Relaxed structures from a DFT study of P at the (10-13)[1-210] symmetric tilt grain boundary in hcp Ru

They can include metastable forms and reference structures, such as a clean host or a free molecule. Learned potentials proposed many of the starting structures, and made any amorphous part.

A periodic cell (PRu131), relaxed in r2SCAN with the first 18 atoms held:
132
Lattice="8.1123 0 0 4.0562 8.2173 0 0 0 26.9493" pbc="T T T"
Ru 2.028 3.546 0
Ru 4.732 3.546 0
Ru 7.436 3.546 0
Ru 4.732 7.315 0
Ru 7.436 7.315 0
Ru 10.14 7.315 0
Ru 2.028 1.068 1.256
Ru 4.732 1.068 1.256
Ru 7.436 1.068 1.256
Ru 3.38 5.482 1.331
Ru 6.084 5.482 1.331
Ru 8.788 5.482 1.331
Ru 3.38 5.482 25.618
Ru 6.084 5.482 25.618
Ru 8.788 5.482 25.618
Ru 2.028 1.068 25.694
Ru 4.732 1.068 25.694
Ru 7.436 1.068 25.694
Ru 3.378 3.083 2.326
Ru 6.081 3.08 2.326
Ru 8.787 3.08 2.325
Ru 4.732 7.54 2.62
Ru 7.437 7.54 2.622
Ru 10.141 7.54 2.621
Ru 4.73 5.101 3.576
Ru 7.435 5.101 3.578
Ru 10.141 5.101 3.576
Ru 2.028 1.345 3.845
Ru 4.733 1.345 3.845
Ru 7.436 1.344 3.846
Ru 6.083 7.106 4.822
Ru 8.787 7.105 4.822
Ru 11.491 7.104 4.824
Ru 3.381 3.334 5.018
Ru 6.085 3.341 5.005
Ru 8.789 3.341 5.004
Ru 0.675 0.893 6.047
Ru 3.379 0.897 6.047
Ru 6.084 0.893 6.047
Ru 4.733 5.335 6.234
Ru 7.437 5.334 6.238
Ru 10.14 5.335 6.234
Ru 2.028 2.901 7.252
Ru 4.732 2.901 7.252
Ru 7.437 2.9 7.251
Ru 6.084 7.332 7.444
Ru 8.791 7.333 7.444
Ru 11.494 7.33 7.455
Ru 3.381 4.883 8.487
Ru 6.083 4.894 8.485
Ru 8.789 4.895 8.486
Ru 0.682 1.126 8.664
Ru 3.382 1.131 8.684
Ru 6.081 1.125 8.664
Ru 4.733 6.892 9.642
Ru 10.141 6.892 9.642
Ru 7.437 6.906 9.659
Ru 2.025 3.132 9.902
Ru 4.738 3.131 9.902
Ru 7.437 3.138 9.909
Ru 2.037 0.672 10.88
Ru 4.726 0.671 10.88
Ru 7.437 0.706 10.853
Ru 3.382 5.135 11.165
Ru 6.074 5.156 11.173
Ru 8.801 5.157 11.174
Ru 3.38 2.724 12.146
Ru 6.089 2.744 12.139
Ru 8.783 2.745 12.14
P 7.436 7.018 12.144
Ru 4.674 7.146 12.229
Ru 10.203 7.144 12.23
Ru 2.003 0.939 13.494
Ru 4.758 0.939 13.494
Ru 7.437 0.911 13.468
Ru 7.434 4.649 13.509
Ru 4.722 4.672 13.487
Ru 10.147 4.672 13.487
Ru 7.438 7.132 14.547
Ru 4.72 7.138 14.728
Ru 10.153 7.138 14.728
Ru 3.38 2.729 14.809
Ru 6.079 2.721 14.794
Ru 8.794 2.721 14.794
Ru 3.381 5.13 15.804
Ru 6.082 5.133 15.788
Ru 8.792 5.132 15.788
Ru 2.036 0.658 16.072
Ru 4.725 0.658 16.073
Ru 7.436 0.679 16.091
Ru 7.437 3.116 17.04
Ru 2.027 3.113 17.052
Ru 4.734 3.113 17.052
Ru 4.736 6.877 17.31
Ru 7.436 6.883 17.259
Ru 10.136 6.878 17.311
Ru 0.681 1.114 18.285
Ru 3.381 1.114 18.28
Ru 6.079 1.115 18.285
Ru 3.379 4.878 18.474
Ru 6.088 4.876 18.462
Ru 8.784 4.876 18.461
Ru 6.092 7.321 19.492
Ru 8.782 7.322 19.492
Ru 11.494 7.318 19.498
Ru 2.027 2.888 19.696
Ru 4.734 2.889 19.697
Ru 7.436 2.888 19.701
Ru 4.733 5.328 20.717
Ru 7.436 5.324 20.712
Ru 10.138 5.327 20.716
Ru 0.675 0.885 20.909
Ru 3.38 0.889 20.911
Ru 6.083 0.885 20.909
Ru 3.381 3.334 21.942
Ru 6.085 3.334 21.945
Ru 8.789 3.334 21.944
Ru 6.084 7.099 22.122
Ru 8.787 7.098 22.122
Ru 11.491 7.098 22.125
Ru 2.028 1.339 23.105
Ru 4.732 1.339 23.106
Ru 7.436 1.338 23.105
Ru 4.732 5.095 23.373
Ru 7.436 5.096 23.372
Ru 10.139 5.095 23.372
Ru 4.732 7.538 24.329
Ru 7.436 7.536 24.327
Ru 10.14 7.537 24.329
Ru 3.378 3.08 24.626
Ru 6.082 3.08 24.624
Ru 8.787 3.08 24.624

A periodic cell (PRu132), relaxed in r2SCAN with the first 18 atoms held:
133
Lattice="8.1123 0 0 4.0562 8.2173 0 0 0 26.9493" pbc="T T T"
Ru 2.028 3.546 0
Ru 4.732 3.546 0
Ru 7.436 3.546 0
Ru 4.732 7.315 0
Ru 7.436 7.315 0
Ru 10.14 7.315 0
Ru 2.028 1.068 1.256
Ru 4.732 1.068 1.256
Ru 7.436 1.068 1.256
Ru 3.38 5.482 1.331
Ru 6.084 5.482 1.331
Ru 8.788 5.482 1.331
Ru 3.38 5.482 25.618
Ru 6.084 5.482 25.618
Ru 8.788 5.482 25.618
Ru 2.028 1.068 25.694
Ru 4.732 1.068 25.694
Ru 7.436 1.068 25.694
Ru 3.378 3.078 2.317
Ru 6.082 3.078 2.317
Ru 8.786 3.079 2.316
Ru 4.732 7.536 2.61
Ru 7.436 7.536 2.611
Ru 10.14 7.536 2.61
Ru 4.731 5.097 3.563
Ru 7.436 5.096 3.564
Ru 10.139 5.096 3.564
Ru 2.029 1.341 3.827
Ru 4.732 1.342 3.828
Ru 7.436 1.341 3.827
Ru 6.083 7.1 4.801
Ru 8.787 7.101 4.802
Ru 11.491 7.1 4.801
Ru 3.38 3.333 4.986
Ru 6.084 3.333 4.986
Ru 8.789 3.335 4.984
Ru 0.675 0.891 6.008
Ru 3.378 0.887 6.013
Ru 6.084 0.887 6.013
Ru 4.732 5.324 6.208
Ru 7.437 5.324 6.209
Ru 10.14 5.324 6.209
Ru 2.029 2.886 7.227
Ru 4.732 2.883 7.221
Ru 7.436 2.887 7.227
Ru 6.082 7.321 7.414
Ru 8.789 7.325 7.41
Ru 11.497 7.321 7.414
Ru 3.384 4.876 8.447
Ru 6.079 4.876 8.446
Ru 8.788 4.883 8.446
Ru 0.677 1.112 8.618
Ru 3.378 1.108 8.626
Ru 6.088 1.108 8.626
Ru 4.732 6.877 9.607
Ru 7.428 6.86 9.595
Ru 10.148 6.86 9.595
Ru 2.028 3.126 9.877
Ru 4.732 3.108 9.861
Ru 7.437 3.126 9.876
Ru 2.002 0.721 10.811
Ru 4.733 0.689 10.814
Ru 7.463 0.721 10.811
Ru 3.402 5.107 11.117
Ru 6.065 5.107 11.117
Ru 8.789 5.109 11.09
Ru 3.392 2.682 12.117
Ru 6.072 2.682 12.116
Ru 8.787 2.701 12.118
Ru 7.328 7.177 12.111
Ru 10.249 7.178 12.111
Ru 4.733 7.147 12.191
Ru 2.029 0.85 13.475
Ru 7.44 0.849 13.475
Ru 4.734 0.867 13.475
Ru 7.324 4.539 13.476
Ru 10.25 4.538 13.476
Ru 4.73 4.633 13.473
P 8.789 6.197 13.474
Ru 3.392 2.68 14.834
Ru 6.072 2.681 14.834
Ru 8.788 2.701 14.832
Ru 4.731 7.148 14.758
Ru 7.329 7.177 14.839
Ru 10.247 7.178 14.839
Ru 3.402 5.107 15.833
Ru 6.064 5.106 15.832
Ru 8.79 5.109 15.859
Ru 2.002 0.72 16.138
Ru 4.732 0.688 16.136
Ru 7.462 0.721 16.138
Ru 2.027 3.125 17.073
Ru 4.732 3.108 17.089
Ru 7.437 3.126 17.073
Ru 4.732 6.877 17.342
Ru 7.427 6.859 17.355
Ru 10.148 6.859 17.355
Ru 0.676 1.113 18.332
Ru 3.378 1.108 18.324
Ru 6.087 1.108 18.324
Ru 3.383 4.875 18.503
Ru 6.079 4.875 18.503
Ru 8.788 4.882 18.503
Ru 6.081 7.321 19.534
Ru 8.789 7.326 19.539
Ru 11.497 7.321 19.534
Ru 2.029 2.886 19.723
Ru 4.732 2.883 19.729
Ru 7.436 2.886 19.723
Ru 4.732 5.324 20.741
Ru 7.437 5.325 20.74
Ru 10.139 5.325 20.74
Ru 0.675 0.89 20.944
Ru 3.378 0.886 20.937
Ru 6.084 0.886 20.938
Ru 3.38 3.334 21.963
Ru 6.085 3.333 21.963
Ru 8.789 3.336 21.965
Ru 6.083 7.099 22.149
Ru 8.788 7.101 22.148
Ru 11.492 7.099 22.149
Ru 2.029 1.342 23.124
Ru 4.732 1.342 23.122
Ru 7.436 1.342 23.123
Ru 4.732 5.097 23.387
Ru 7.436 5.096 23.385
Ru 10.139 5.096 23.386
Ru 4.732 7.536 24.34
Ru 7.436 7.536 24.339
Ru 10.14 7.536 24.339
Ru 3.379 3.079 24.633
Ru 6.082 3.079 24.633
Ru 8.786 3.079 24.634

A periodic cell (PRu131), relaxed in r2SCAN with the first 18 atoms held:
132
Lattice="8.1123 0 0 4.0562 8.2173 0 0 0 26.9493" pbc="T T T"
Ru 2.028 3.546 0
Ru 4.732 3.546 0
Ru 7.436 3.546 0
Ru 4.732 7.315 0
Ru 7.436 7.315 0
Ru 10.14 7.315 0
Ru 2.028 1.068 1.256
Ru 4.732 1.068 1.256
Ru 7.436 1.068 1.256
Ru 3.38 5.482 1.331
Ru 6.084 5.482 1.331
Ru 8.788 5.482 1.331
Ru 3.38 5.482 25.618
Ru 6.084 5.482 25.618
Ru 8.788 5.482 25.618
Ru 2.028 1.068 25.694
Ru 4.732 1.068 25.694
Ru 7.436 1.068 25.694
Ru 3.378 3.08 2.326
Ru 6.082 3.078 2.327
Ru 8.787 3.08 2.326
Ru 4.733 7.537 2.621
Ru 7.436 7.538 2.621
Ru 10.141 7.538 2.62
Ru 4.731 5.098 3.577
Ru 7.436 5.099 3.577
Ru 10.14 5.099 3.579
Ru 2.029 1.34 3.845
Ru 4.733 1.342 3.845
Ru 7.437 1.342 3.845
Ru 6.084 7.101 4.824
Ru 8.788 7.103 4.822
Ru 11.491 7.103 4.822
Ru 3.381 3.338 5.006
Ru 6.085 3.339 5.004
Ru 8.789 3.338 5.006
Ru 0.675 0.894 6.041
Ru 3.38 0.894 6.041
Ru 6.083 0.891 6.042
Ru 4.733 5.328 6.234
Ru 7.437 5.328 6.234
Ru 10.142 5.327 6.242
Ru 2.028 2.894 7.254
Ru 4.732 2.887 7.255
Ru 7.438 2.886 7.255
Ru 6.086 7.331 7.448
Ru 8.788 7.329 7.449
Ru 11.496 7.328 7.448
Ru 3.381 4.887 8.481
Ru 6.085 4.886 8.479
Ru 8.789 4.887 8.481
Ru 0.685 1.122 8.677
Ru 3.376 1.122 8.676
Ru 6.087 1.114 8.67
Ru 4.739 6.889 9.643
Ru 7.432 6.889 9.642
Ru 10.142 6.879 9.642
Ru 2.03 3.115 9.907
Ru 4.734 3.125 9.895
Ru 7.437 3.126 9.894
Ru 4.733 0.683 10.861
Ru 7.438 0.684 10.861
Ru 2.03 0.684 10.952
Ru 3.397 5.152 11.161
Ru 6.087 5.154 11.153
Ru 8.776 5.153 11.161
Ru 3.382 2.744 12.142
Ru 8.788 2.745 12.142
Ru 6.085 2.75 12.138
Ru 10.144 7.15 12.213
Ru 4.71 7.13 12.259
Ru 7.465 7.129 12.259
Ru 4.825 0.889 13.475
Ru 7.35 0.891 13.475
P 2.03 1.108 13.475
Ru 4.729 4.658 13.475
Ru 7.437 4.658 13.475
Ru 10.139 4.669 13.475
Ru 4.707 7.13 14.691
Ru 7.462 7.13 14.69
Ru 10.14 7.152 14.737
Ru 3.381 2.742 14.806
Ru 6.084 2.748 14.811
Ru 8.788 2.746 14.807
Ru 3.397 5.151 15.788
Ru 6.086 5.153 15.796
Ru 8.774 5.153 15.787
Ru 2.028 0.685 15.998
Ru 4.731 0.684 16.089
Ru 7.437 0.684 16.089
Ru 2.029 3.117 17.042
Ru 4.734 3.126 17.055
Ru 7.436 3.126 17.055
Ru 4.738 6.888 17.307
Ru 7.431 6.888 17.307
Ru 10.141 6.878 17.308
Ru 0.683 1.121 18.273
Ru 3.374 1.123 18.273
Ru 6.085 1.114 18.279
Ru 3.38 4.887 18.469
Ru 6.084 4.886 18.471
Ru 8.788 4.888 18.469
Ru 6.085 7.331 19.502
Ru 8.787 7.329 19.5
Ru 11.496 7.329 19.501
Ru 2.028 2.893 19.695
Ru 4.731 2.886 19.695
Ru 7.438 2.886 19.695
Ru 4.732 5.328 20.715
Ru 7.436 5.328 20.715
Ru 10.141 5.326 20.708
Ru 0.675 0.894 20.909
Ru 3.38 0.894 20.909
Ru 6.083 0.89 20.908
Ru 3.38 3.338 21.943
Ru 6.085 3.339 21.945
Ru 8.789 3.339 21.943
Ru 6.084 7.101 22.126
Ru 8.789 7.102 22.128
Ru 11.491 7.103 22.128
Ru 2.028 1.34 23.105
Ru 4.732 1.342 23.105
Ru 7.437 1.342 23.105
Ru 4.731 5.098 23.372
Ru 7.436 5.099 23.372
Ru 10.14 5.099 23.372
Ru 4.732 7.538 24.329
Ru 7.436 7.538 24.329
Ru 10.141 7.539 24.33
Ru 3.378 3.08 24.624
Ru 6.082 3.079 24.622
Ru 8.786 3.08 24.624

A periodic cell (PRu131), relaxed in r2SCAN with the first 18 atoms held:
132
Lattice="8.1123 0 0 4.0562 8.2173 0 0 0 26.9493" pbc="T T T"
Ru 2.028 3.546 0
Ru 4.732 3.546 0
Ru 7.436 3.546 0
Ru 4.732 7.315 0
Ru 7.436 7.315 0
Ru 10.14 7.315 0
Ru 2.028 1.068 1.256
Ru 4.732 1.068 1.256
Ru 7.436 1.068 1.256
Ru 3.38 5.482 1.331
Ru 6.084 5.482 1.331
Ru 8.788 5.482 1.331
Ru 3.38 5.482 25.618
Ru 6.084 5.482 25.618
Ru 8.788 5.482 25.618
Ru 2.028 1.068 25.694
Ru 4.732 1.068 25.694
Ru 7.436 1.068 25.694
Ru 3.377 3.079 2.322
Ru 6.084 3.079 2.322
Ru 8.787 3.079 2.323
Ru 4.732 7.537 2.618
Ru 7.437 7.536 2.617
Ru 10.14 7.537 2.617
Ru 4.732 5.094 3.574
Ru 7.437 5.096 3.573
Ru 10.138 5.096 3.573
Ru 2.029 1.336 3.84
Ru 4.732 1.34 3.836
Ru 7.437 1.337 3.841
Ru 6.085 7.098 4.817
Ru 8.788 7.092 4.826
Ru 11.491 7.098 4.817
Ru 3.379 3.333 4.997
Ru 6.086 3.333 4.997
Ru 8.789 3.327 5.013
Ru 0.676 0.883 6.035
Ru 3.379 0.887 6.028
Ru 6.085 0.887 6.028
Ru 4.733 5.325 6.223
Ru 7.44 5.321 6.232
Ru 10.139 5.321 6.231
Ru 4.733 2.886 7.246
Ru 2.03 2.886 7.25
Ru 7.438 2.886 7.25
Ru 6.088 7.313 7.441
Ru 8.79 7.317 7.443
Ru 11.493 7.313 7.441
Ru 3.375 4.873 8.47
Ru 6.091 4.873 8.47
Ru 8.79 4.862 8.491
Ru 0.678 1.108 8.65
Ru 3.386 1.113 8.644
Ru 6.083 1.113 8.644
Ru 4.734 6.861 9.629
Ru 7.423 6.893 9.636
Ru 10.157 6.892 9.637
Ru 2.014 3.106 9.914
Ru 4.734 3.12 9.885
Ru 7.454 3.105 9.915
Ru 2.034 0.646 10.837
Ru 7.434 0.646 10.838
Ru 4.734 0.683 10.847
Ru 3.384 5.133 11.147
Ru 6.088 5.133 11.147
Ru 8.791 5.127 11.128
Ru 3.411 2.735 12.141
Ru 6.056 2.736 12.142
Ru 4.735 7.136 12.22
Ru 7.449 7.138 12.213
Ru 10.132 7.138 12.214
P 8.798 2.931 12.291
Ru 2.034 0.886 13.464
Ru 4.734 0.885 13.47
Ru 7.435 0.885 13.464
Ru 4.732 4.676 13.473
Ru 7.41 4.686 13.488
Ru 10.165 4.685 13.488
Ru 4.734 7.18 14.741
Ru 7.409 7.185 14.723
Ru 10.17 7.186 14.722
Ru 3.383 2.733 14.807
Ru 6.084 2.732 14.807
Ru 8.789 2.755 14.81
Ru 3.382 5.145 15.806
Ru 6.086 5.145 15.807
Ru 8.791 5.152 15.79
Ru 2.025 0.706 16.097
Ru 4.734 0.686 16.095
Ru 7.442 0.706 16.097
Ru 2.029 3.141 17.048
Ru 4.734 3.129 17.045
Ru 7.438 3.141 17.048
Ru 4.733 6.888 17.317
Ru 7.439 6.887 17.306
Ru 10.139 6.887 17.306
Ru 0.678 1.127 18.296
Ru 3.382 1.128 18.295
Ru 6.085 1.128 18.295
Ru 3.381 4.89 18.475
Ru 6.083 4.89 18.475
Ru 8.788 4.897 18.479
Ru 6.085 7.335 19.507
Ru 8.79 7.333 19.502
Ru 11.493 7.335 19.506
Ru 2.029 2.899 19.703
Ru 4.732 2.898 19.7
Ru 7.437 2.899 19.703
Ru 4.733 5.336 20.721
Ru 7.436 5.336 20.721
Ru 10.141 5.336 20.722
Ru 0.676 0.898 20.918
Ru 3.38 0.899 20.917
Ru 6.084 0.899 20.918
Ru 3.381 3.342 21.948
Ru 6.086 3.342 21.948
Ru 8.789 3.342 21.949
Ru 6.084 7.107 22.131
Ru 8.788 7.108 22.131
Ru 11.492 7.107 22.131
Ru 2.029 1.345 23.11
Ru 4.733 1.345 23.109
Ru 7.436 1.345 23.11
Ru 4.732 5.101 23.374
Ru 7.436 5.101 23.374
Ru 10.14 5.101 23.374
Ru 4.732 7.54 24.331
Ru 7.437 7.54 24.331
Ru 10.14 7.539 24.331
Ru 3.378 3.081 24.626
Ru 6.083 3.08 24.626
Ru 8.787 3.08 24.626

A periodic cell (PRu131), relaxed in r2SCAN with the first 18 atoms held:
132
Lattice="8.1123 0 0 4.0562 8.2173 0 0 0 26.9493" pbc="T T T"
Ru 2.028 3.546 0
Ru 4.732 3.546 0
Ru 7.436 3.546 0
Ru 4.732 7.315 0
Ru 7.436 7.315 0
Ru 10.14 7.315 0
Ru 2.028 1.068 1.256
Ru 4.732 1.068 1.256
Ru 7.436 1.068 1.256
Ru 3.38 5.482 1.331
Ru 6.084 5.482 1.331
Ru 8.788 5.482 1.331
Ru 3.38 5.482 25.618
Ru 6.084 5.482 25.618
Ru 8.788 5.482 25.618
Ru 2.028 1.068 25.694
Ru 4.732 1.068 25.694
Ru 7.436 1.068 25.694
Ru 3.379 3.078 2.322
Ru 6.082 3.079 2.322
Ru 8.786 3.079 2.321
Ru 4.733 7.537 2.618
Ru 7.436 7.537 2.618
Ru 10.141 7.533 2.623
Ru 4.731 5.094 3.58
Ru 7.437 5.095 3.58
Ru 10.14 5.099 3.577
Ru 2.028 1.339 3.84
Ru 4.732 1.341 3.838
Ru 7.436 1.342 3.837
Ru 6.083 7.098 4.816
Ru 8.79 7.098 4.822
Ru 11.49 7.098 4.822
Ru 3.382 3.335 5
Ru 6.085 3.335 5.003
Ru 8.787 3.335 5
Ru 0.675 0.889 6.027
Ru 3.38 0.889 6.027
Ru 6.085 0.887 6.032
Ru 4.73 5.325 6.232
Ru 7.438 5.326 6.231
Ru 10.141 5.32 6.252
Ru 2.029 2.892 7.238
Ru 4.739 2.89 7.237
Ru 7.431 2.89 7.237
Ru 6.085 7.326 7.441
Ru 8.78 7.334 7.449
Ru 11.502 7.332 7.449
Ru 3.368 4.86 8.492
Ru 6.085 4.885 8.47
Ru 8.801 4.865 8.49
Ru 0.661 1.113 8.65
Ru 3.399 1.112 8.649
Ru 6.086 1.115 8.656
Ru 4.735 6.879 9.632
Ru 7.434 6.878 9.633
Ru 10.141 6.883 9.637
P 2.021 3.109 9.841
Ru 4.773 3.11 9.896
Ru 7.399 3.111 9.895
Ru 2.029 0.719 10.866
Ru 4.737 0.676 10.857
Ru 7.434 0.677 10.857
Ru 6.086 5.147 11.15
Ru 3.381 5.174 11.168
Ru 8.794 5.172 11.167
Ru 3.359 2.744 12.13
Ru 8.809 2.743 12.132
Ru 6.084 2.748 12.15
Ru 4.727 7.139 12.211
Ru 7.445 7.138 12.211
Ru 10.143 7.156 12.226
Ru 2.029 0.941 13.458
Ru 4.734 0.918 13.477
Ru 7.437 0.916 13.479
Ru 4.733 4.683 13.485
Ru 7.432 4.683 13.483
Ru 10.139 4.683 13.485
Ru 4.726 7.154 14.724
Ru 7.444 7.154 14.724
Ru 10.141 7.167 14.732
Ru 3.385 2.745 14.8
Ru 6.085 2.743 14.803
Ru 8.784 2.744 14.8
Ru 3.385 5.146 15.793
Ru 6.086 5.147 15.795
Ru 8.786 5.145 15.793
Ru 2.028 0.678 16.084
Ru 4.731 0.69 16.09
Ru 7.438 0.691 16.09
Ru 2.029 3.121 17.034
Ru 4.731 3.13 17.052
Ru 7.439 3.13 17.052
Ru 4.733 6.885 17.311
Ru 7.437 6.884 17.31
Ru 10.14 6.885 17.313
Ru 0.678 1.124 18.291
Ru 3.379 1.124 18.291
Ru 6.085 1.124 18.292
Ru 3.378 4.888 18.475
Ru 6.084 4.888 18.473
Ru 8.789 4.888 18.475
Ru 6.085 7.331 19.503
Ru 8.788 7.333 19.504
Ru 11.494 7.332 19.504
Ru 2.028 2.897 19.699
Ru 4.731 2.895 19.7
Ru 7.437 2.896 19.7
Ru 4.732 5.333 20.72
Ru 7.436 5.333 20.72
Ru 10.14 5.332 20.719
Ru 0.675 0.896 20.916
Ru 3.379 0.896 20.916
Ru 6.084 0.895 20.916
Ru 3.381 3.34 21.947
Ru 6.085 3.34 21.946
Ru 8.789 3.34 21.947
Ru 6.083 7.104 22.129
Ru 8.788 7.105 22.129
Ru 11.492 7.105 22.128
Ru 2.028 1.343 23.108
Ru 4.732 1.343 23.108
Ru 7.437 1.343 23.109
Ru 4.731 5.098 23.374
Ru 7.435 5.098 23.374
Ru 10.14 5.098 23.374
Ru 4.732 7.539 24.331
Ru 7.436 7.539 24.331
Ru 10.14 7.538 24.331
Ru 3.378 3.08 24.625
Ru 6.083 3.08 24.625
Ru 8.787 3.08 24.626

A periodic cell (PRu131), relaxed in r2SCAN with the first 18 atoms held:
132
Lattice="8.1123 0 0 4.0562 8.2173 0 0 0 26.9493" pbc="T T T"
Ru 2.028 3.546 0
Ru 4.732 3.546 0
Ru 7.436 3.546 0
Ru 4.732 7.315 0
Ru 7.436 7.315 0
Ru 10.14 7.315 0
Ru 2.028 1.068 1.256
Ru 4.732 1.068 1.256
Ru 7.436 1.068 1.256
Ru 3.38 5.482 1.331
Ru 6.084 5.482 1.331
Ru 8.788 5.482 1.331
Ru 3.38 5.482 25.618
Ru 6.084 5.482 25.618
Ru 8.788 5.482 25.618
Ru 2.028 1.068 25.694
Ru 4.732 1.068 25.694
Ru 7.436 1.068 25.694
Ru 3.377 3.079 2.321
Ru 6.083 3.077 2.325
Ru 8.787 3.079 2.321
Ru 4.733 7.536 2.619
Ru 7.435 7.536 2.619
Ru 10.14 7.537 2.615
Ru 4.73 5.096 3.573
Ru 7.437 5.096 3.573
Ru 10.14 5.092 3.583
Ru 4.731 1.339 3.839
Ru 7.437 1.339 3.84
Ru 2.028 1.334 3.852
Ru 6.082 7.095 4.821
Ru 8.786 7.099 4.815
Ru 11.491 7.099 4.816
Ru 3.378 3.332 5.006
Ru 6.085 3.338 5
Ru 8.791 3.332 5.007
Ru 0.674 0.889 6.04
Ru 3.38 0.889 6.04
Ru 6.083 0.891 6.031
Ru 4.728 5.319 6.235
Ru 7.44 5.318 6.235
Ru 10.14 5.323 6.229
Ru 4.726 2.884 7.246
Ru 7.441 2.884 7.246
Ru 2.028 2.876 7.273
Ru 6.085 7.323 7.428
Ru 8.793 7.324 7.434
Ru 11.489 7.324 7.434
Ru 3.381 4.887 8.484
Ru 6.083 4.878 8.476
Ru 8.787 4.887 8.483
Ru 6.085 1.12 8.643
Ru 0.694 1.118 8.685
Ru 3.364 1.119 8.685
Ru 4.732 6.855 9.614
Ru 7.436 6.855 9.614
Ru 10.14 6.882 9.637
Ru 2.028 3.105 9.893
Ru 4.733 3.133 9.894
Ru 7.436 3.134 9.893
P 2.035 0.495 10.863
Ru 4.779 0.71 10.862
Ru 7.39 0.712 10.861
Ru 3.383 5.147 11.155
Ru 6.086 5.145 11.151
Ru 8.788 5.146 11.154
Ru 6.084 2.748 12.143
Ru 3.398 2.754 12.149
Ru 8.768 2.755 12.149
Ru 4.727 7.175 12.186
Ru 7.444 7.17 12.19
Ru 10.142 7.153 12.226
Ru 2.029 0.901 13.472
Ru 4.735 0.91 13.486
Ru 7.437 0.908 13.485
Ru 4.715 4.675 13.457
Ru 7.45 4.673 13.457
Ru 10.139 4.685 13.481
Ru 4.744 7.165 14.717
Ru 7.426 7.165 14.718
Ru 10.142 7.151 14.728
Ru 3.381 2.747 14.806
Ru 6.085 2.748 14.808
Ru 8.788 2.746 14.807
Ru 3.382 5.148 15.799
Ru 8.791 5.148 15.799
Ru 6.086 5.15 15.785
Ru 2.028 0.697 16.07
Ru 4.735 0.688 16.092
Ru 7.434 0.688 16.093
Ru 2.029 3.135 17.047
Ru 4.732 3.128 17.046
Ru 7.437 3.129 17.045
Ru 4.734 6.885 17.303
Ru 7.436 6.885 17.303
Ru 10.141 6.884 17.313
Ru 0.679 1.122 18.287
Ru 3.379 1.122 18.287
Ru 6.085 1.123 18.292
Ru 3.381 4.888 18.473
Ru 6.084 4.888 18.471
Ru 8.787 4.889 18.473
Ru 6.085 7.331 19.499
Ru 8.788 7.333 19.504
Ru 11.496 7.333 19.504
Ru 2.029 2.896 19.701
Ru 4.733 2.896 19.701
Ru 7.437 2.896 19.701
Ru 4.732 5.333 20.718
Ru 7.437 5.333 20.718
Ru 10.141 5.334 20.72
Ru 0.676 0.897 20.912
Ru 3.379 0.897 20.913
Ru 6.083 0.896 20.915
Ru 3.381 3.341 21.947
Ru 6.085 3.341 21.947
Ru 8.789 3.341 21.948
Ru 6.084 7.105 22.128
Ru 8.787 7.105 22.128
Ru 11.493 7.105 22.128
Ru 2.028 1.343 23.106
Ru 4.732 1.344 23.108
Ru 7.437 1.344 23.108
Ru 4.732 5.099 23.373
Ru 7.436 5.1 23.373
Ru 10.14 5.099 23.373
Ru 4.732 7.539 24.33
Ru 7.436 7.539 24.33
Ru 10.14 7.539 24.329
Ru 3.378 3.081 24.626
Ru 6.082 3.08 24.626
Ru 8.787 3.081 24.626
